Relaxed structures: Pm-3m AuZn(110) on Fm-3m Pd(100)

6 cells of AuZn(110) on 11 of Pd(100), with [001] along [01-3]; the film is strained by +2.9% and −3.0% in the plane and +0.5% along its normal. The learned potential PET-MAD placed the film on the substrate, for up to three pairs of terminations. DFT then relaxed up to 6 Å on each side of the interface, with the rest of the substrate held and the rest of the film rigid, and the same atoms of each slab alone.

The interface (36 Au, 66 Pd and 36 Zn atoms), relaxed in r2SCAN+rVV10:
138
Lattice="2.7557 5.5115 0 -11.023 8.2673 0 0 0 38.4" pbc="T T F"
Pd -1.376 1.379 7.696
Pd -4.132 4.134 7.696
Pd -1.376 4.134 7.696
Pd 1.38 4.134 7.696
Pd -6.887 6.89 7.696
Pd -4.132 6.89 7.696
Pd -1.376 6.89 7.696
Pd -9.643 9.646 7.696
Pd -6.887 9.646 7.696
Pd -4.132 9.646 7.696
Pd -6.888 12.402 7.696
Pd 0.001 0 9.615
Pd -2.755 2.756 9.615
Pd 0.001 2.756 9.615
Pd -5.511 5.512 9.615
Pd -2.755 5.512 9.615
Pd 0.001 5.512 9.615
Pd -8.266 8.267 9.615
Pd -5.51 8.267 9.615
Pd -2.755 8.267 9.615
Pd -8.266 11.023 9.615
Pd -5.51 11.023 9.615
Pd -1.376 1.379 11.547
Pd -4.132 4.135 11.547
Pd -1.376 4.135 11.547
Pd 1.379 4.135 11.547
Pd -6.888 6.89 11.547
Pd -4.132 6.891 11.547
Pd -1.376 6.891 11.547
Pd -9.644 9.646 11.547
Pd -6.888 9.646 11.547
Pd -4.132 9.646 11.547
Pd -6.888 12.402 11.547
Pd -2.773 2.756 13.478
Pd -0.004 2.754 13.458
Pd -5.517 5.509 13.49
Pd -2.769 5.512 13.484
Pd -0.011 5.516 13.463
Pd -11.013 8.263 13.463
Pd -8.258 8.263 13.485
Pd -5.51 8.258 13.498
Pd -2.771 8.268 13.492
Pd -8.26 11.021 13.474
Pd -5.504 11.013 13.483
Pd -1.378 1.356 15.401
Pd -4.157 4.122 15.45
Pd -1.373 4.111 15.399
Pd 1.369 4.149 15.396
Pd -1.389 6.874 15.428
Pd -9.659 9.662 15.409
Pd -6.892 9.652 15.434
Pd -6.889 12.405 15.425
Pd -6.903 6.867 15.455
Pd -4.145 6.866 15.463
Pd -4.135 9.643 15.477
Pd -0.018 0.023 17.413
Pd -2.736 2.682 17.35
Pd -0.01 2.763 17.387
Pd -2.697 5.431 17.384
Pd 0.014 5.463 17.427
Pd -5.56 8.237 17.385
Pd -8.333 8.323 17.39
Pd -8.3 11.094 17.364
Pd -5.521 5.479 17.51
Pd -2.788 8.248 17.455
Pd -5.514 11.008 17.466
Zn -1.338 1.357 19.13
Zn -4.012 3.94 19.076
Zn -3.887 6.718 19.104
Zn -7.061 7.064 19.084
Zn -7.064 9.803 19.096
Zn 1.351 4.146 19.19
Au -1.416 3.976 19.525
Au -1.257 6.83 19.469
Au -9.663 9.782 19.462
Au -6.958 12.449 19.492
Au -4.803 8.924 19.837
Au -5.708 5.354 20.28
Zn -2.526 2.341 21.504
Au 1.617 5.621 21.542
Au 0.215 2.897 21.685
Zn -1.042 5.341 21.73
Au -7.988 6.576 21.729
Zn -8.117 11.606 21.681
Au -2.607 7.567 21.781
Zn -9.499 8.739 21.788
Au -6.893 9.353 21.778
Au -3.606 4.639 21.905
Zn -5.26 7.199 21.93
Zn -4.139 9.727 22.175
Zn -0.291 1.405 23.92
Au -1.637 3.704 23.919
Zn 1.068 4.191 23.917
Zn -2.927 6.046 24.03
Au -0.215 6.508 24.025
Zn -7.243 7.82 24.007
Zn -1.654 8.747 24.016
Au -8.611 10.161 24.037
Zn -5.846 10.615 24.021
Au -7.241 12.882 24.023
Au -5.733 5.569 24.079
Au -4.453 8.256 24.195
Zn -2.513 2.402 26.264
Au 0.243 2.861 26.264
Au -3.89 4.698 26.264
Zn -1.135 5.157 26.264
Au 1.621 5.617 26.264
Au -8.024 6.535 26.264
Zn -5.268 6.994 26.264
Au -2.513 7.454 26.264
Zn -9.402 8.832 26.264
Au -6.646 9.291 26.264
Zn -3.89 9.75 26.264
Zn -8.024 11.587 26.264
Zn -0.449 1.482 28.498
Au -1.821 3.782 28.46
Zn 0.929 4.238 28.498
Au -5.955 5.619 28.46
Zn -3.204 6.075 28.498
Au -0.443 6.538 28.46
Zn -7.338 7.912 28.498
Au -4.577 8.375 28.46
Zn -1.827 8.831 28.498
Au -8.71 10.212 28.46
Zn -5.96 10.668 28.498
Au -7.332 12.968 28.46
Au 0.242 2.86 30.701
Au -3.892 4.697 30.701
Au 1.619 5.615 30.701
Au -8.026 6.534 30.701
Au -2.514 7.452 30.701
Au -6.648 9.29 30.701
Zn -2.516 2.401 30.777
Zn -1.138 5.157 30.777
Zn -5.271 6.994 30.777
Zn -9.405 8.831 30.777
Zn -3.893 9.75 30.777
Zn -8.027 11.587 30.777

The strained slab of Pm-3m AuZn(110) alone (36 Au and 36 Zn atoms), relaxed in r2SCAN+rVV10:
72
Lattice="2.7557 5.5115 0 -11.023 8.2673 0 0 0 25.6" pbc="T T F"
Zn -0.253 1.37 7.167
Au -1.638 3.664 7.206
Zn 1.12 4.119 7.168
Au -5.764 5.5 7.205
Zn -3.006 5.966 7.167
Au -0.25 6.418 7.2
Zn -7.147 7.793 7.168
Au -4.391 8.256 7.199
Zn -1.64 8.707 7.168
Au -8.522 10.093 7.203
Zn -5.765 10.556 7.168
Au -7.146 12.849 7.204
Zn -2.314 2.278 9.395
Zn -0.931 5.038 9.393
Zn -5.066 6.876 9.394
Zn -9.199 8.711 9.395
Zn -3.69 9.627 9.393
Zn -7.824 11.466 9.395
Au 0.44 2.74 9.5
Au -3.691 4.578 9.489
Au 1.822 5.496 9.494
Au -7.824 6.414 9.501
Au -2.314 7.332 9.506
Au -6.447 9.171 9.493
Zn -0.258 1.366 11.699
Au -1.635 3.665 11.662
Zn 1.121 4.125 11.697
Au -5.772 5.504 11.663
Zn -3.016 5.957 11.699
Au -0.26 6.421 11.666
Zn -7.144 7.801 11.697
Au -4.39 8.259 11.666
Zn -1.632 8.721 11.698
Au -8.528 10.096 11.666
Zn -5.77 10.552 11.698
Au -7.147 12.85 11.665
Zn -2.394 2.32 13.906
Au 0.362 2.78 13.906
Au -3.772 4.617 13.906
Zn -1.016 5.076 13.906
Au 1.739 5.535 13.906
Au -7.906 6.454 13.906
Zn -5.15 6.913 13.906
Au -2.394 7.373 13.906
Zn -9.283 8.75 13.906
Au -6.528 9.21 13.906
Zn -3.772 9.669 13.906
Zn -7.906 11.506 13.906
Zn -0.33 1.401 16.14
Au -1.702 3.701 16.101
Zn 1.048 4.157 16.14
Au -5.836 5.538 16.101
Zn -3.086 5.994 16.14
Au -0.325 6.457 16.101
Zn -7.22 7.831 16.14
Au -4.458 8.294 16.101
Zn -1.708 8.75 16.14
Au -8.592 10.131 16.101
Zn -5.842 10.587 16.14
Au -7.214 12.887 16.101
Au 0.36 2.778 18.342
Au -3.773 4.616 18.342
Au 1.738 5.534 18.342
Au -7.907 6.453 18.342
Au -2.396 7.371 18.342
Au -6.529 9.208 18.342
Zn -2.397 2.32 18.419
Zn -1.019 5.075 18.419
Zn -5.153 6.913 18.419
Zn -9.286 8.75 18.419
Zn -3.775 9.668 18.419
Zn -7.909 11.506 18.419
